Relaxed crystal structures

ZnMoO4 (P2/c), relaxed in HSE06:
{"group": "P2/c", "cell": {"a": 4.701, "b": 5.787, "c": 4.854, "beta": 90.59}, "sites": [["Zn", "2f", 0.5, 0.6962, 0.25], ["Mo", "2e", 0, 0.1886, 0.25], ["O", "4g", 0.2146, 0.8958, 0.4433], ["O", "4g", 0.2521, 0.3721, 0.4056]]}

ZnSn3O4 (Fm-3m), relaxed in HSE06:
{"group": "Fm-3m", "cell": {"a": 10.108}, "sites": [["Zn", "8c", 0.25, 0.25, 0.25], ["Sn", "24e", 0.2465, 0, 0], ["O", "32f", 0.1346, 0.1346, 0.1346]]}

Pb3ZnO4 (P213), relaxed in HSE06:
{"group": "P2_13", "cell": {"a": 8.904}, "sites": [["Zn", "4a", 0.0334, 0.0334, 0.0334], ["Pb", "12b", 0.1169, 0.1876, 0.4189], ["O", "4a", 0.1621, 0.1621, 0.1621], ["O", "12b", 0.4257, 0.3616, 0.1324]]}

Pb4La2O7 (P-1), relaxed in HSE06:
{"group": "P-1", "cell": {"a": 8.074, "b": 7.951, "c": 8.937, "alpha": 102.97, "beta": 102.04, "gamma": 90}, "sites": [["La", "2i", -0.0084, 0.2606, 0.0264], ["La", "2i", 0.5205, 0.2528, 0.0261], ["Pb", "2i", 0.3056, 0.0596, 0.2895], ["Pb", "2i", 0.8253, 0.084, 0.3251], ["Pb", "2i", 0.328, 0.5857, 0.2894], ["Pb", "2i", 0.8257, 0.5786, 0.3258], ["O", "2i", 0.2868, 0.2922, 0.1593], ["O", "2i", 0.8, 0.304, 0.2162], ["O", "2i", 0.2832, 0.785, 0.1444], ["O", "2i", 0.016, 0.0193, 0.1747], ["O", "2i", 0.5763, 0.0131, 0.1676], ["O", "2i", 0.001, 0.5718, 0.1688], ["O", "2i", 0.5669, 0.5695, 0.1754]]}

Pb4La2O7 (P-1), relaxed in HSE06:
{"group": "P-1", "cell": {"a": 7.796, "b": 7.798, "c": 10.647, "alpha": 75.79, "beta": 86.87, "gamma": 61.1}, "sites": [["Pb", "2i", 0.124, 0.03, 0.1882], ["Pb", "2i", 0.1472, 0.5309, 0.2009], ["Pb", "2i", 0.3353, 0.4217, 0.8235], ["Pb", "2i", 0.3701, 0.9541, 0.7976], ["La", "2i", 0.0008, 0.74, 0.5285], ["La", "2i", 0.4906, 0.7579, 0.4737], ["O", "2i", 0.0185, 0.3276, 0.2268], ["O", "2i", 0.1345, 0.9315, 0.3981], ["O", "2i", 0.1641, 0.2601, 0.8073], ["O", "2i", 0.1768, 0.4609, 0.4129], ["O", "2i", 0.3348, 0.0333, 0.5857], ["O", "2i", 0.3555, 0.5447, 0.6163], ["O", "2i", 0.4413, 0.9032, 0.2278]]}

Pb2ZnO3 (Cmc21), relaxed in HSE06:
{"group": "Cmc2_1", "cell": {"a": 15.663, "b": 5.653, "c": 5.242}, "sites": [["Zn", "4a", 0, 0.306, 0], ["Pb", "8b", 0.134, 0.2206, 0.4848], ["O", "4a", 0, 0.3526, 0.3831], ["O", "8b", 0.1038, 0.1491, 0.8895]]}

ZnSn2O3 (Cmc21), relaxed in HSE06:
{"group": "Cmc2_1", "cell": {"a": 14.939, "b": 5.559, "c": 5.177}, "sites": [["Zn", "4a", 0, 0.3028, 0], ["Sn", "8b", 0.1358, 0.2164, 0.4857], ["O", "4a", 0, 0.3477, 0.3883], ["O", "8b", 0.1019, 0.1265, 0.8608]]}

ZnSnO2 (Pca21), relaxed in HSE06:
{"group": "Pca2_1", "cell": {"a": 5.643, "b": 8.997, "c": 5.216}, "sites": [["Zn", "4a", 0.0674, 0.0853, 0], ["Sn", "4a", 0.044, 0.6864, 0.0161], ["O", "4a", 0.0966, 0.099, 0.6173], ["O", "4a", 0.1271, 0.7577, 0.6502]]}

Zn3Sn4O7 (Cmc21), relaxed in HSE06:
{"group": "Cmc2_1", "cell": {"a": 32.965, "b": 5.607, "c": 5.2}, "sites": [["Zn", "4a", 0, 0.3045, 0], ["Zn", "8b", 0.2734, 0.3162, -0.0031], ["Sn", "8b", 0.0612, 0.2138, 0.4864], ["Sn", "8b", 0.164, 0.2919, 0.9803], ["O", "4a", 0, 0.3487, 0.3873], ["O", "8b", 0.0457, 0.1255, 0.8598], ["O", "8b", 0.2771, 0.3459, 0.3802], ["O", "8b", 0.1832, 0.3761, 0.3478]]}

ZnSnO2 (P21/c), relaxed in HSE06:
{"group": "P2_1/c", "cell": {"a": 8.802, "b": 5.697, "c": 5.406, "beta": 91.2}, "sites": [["Zn", "4e", 0.0885, 0.0699, 0.2107], ["Sn", "4e", 0.3138, 0.949, 0.7318], ["O", "4e", 0.1063, 0.1081, 0.8361], ["O", "4e", 0.2301, 0.8615, 0.3826]]}

ZnSnO2 (Pbca), relaxed in HSE06:
{"group": "Pbca", "cell": {"a": 18.028, "b": 5.643, "c": 5.221}, "sites": [["Zn", "8c", 0.2926, 0.0675, 0.7153], ["Sn", "8c", 0.0936, 0.044, 0.7314], ["O", "8c", 0.2994, 0.0967, 0.3329], ["O", "8c", 0.1292, 0.1273, 0.3655]]}
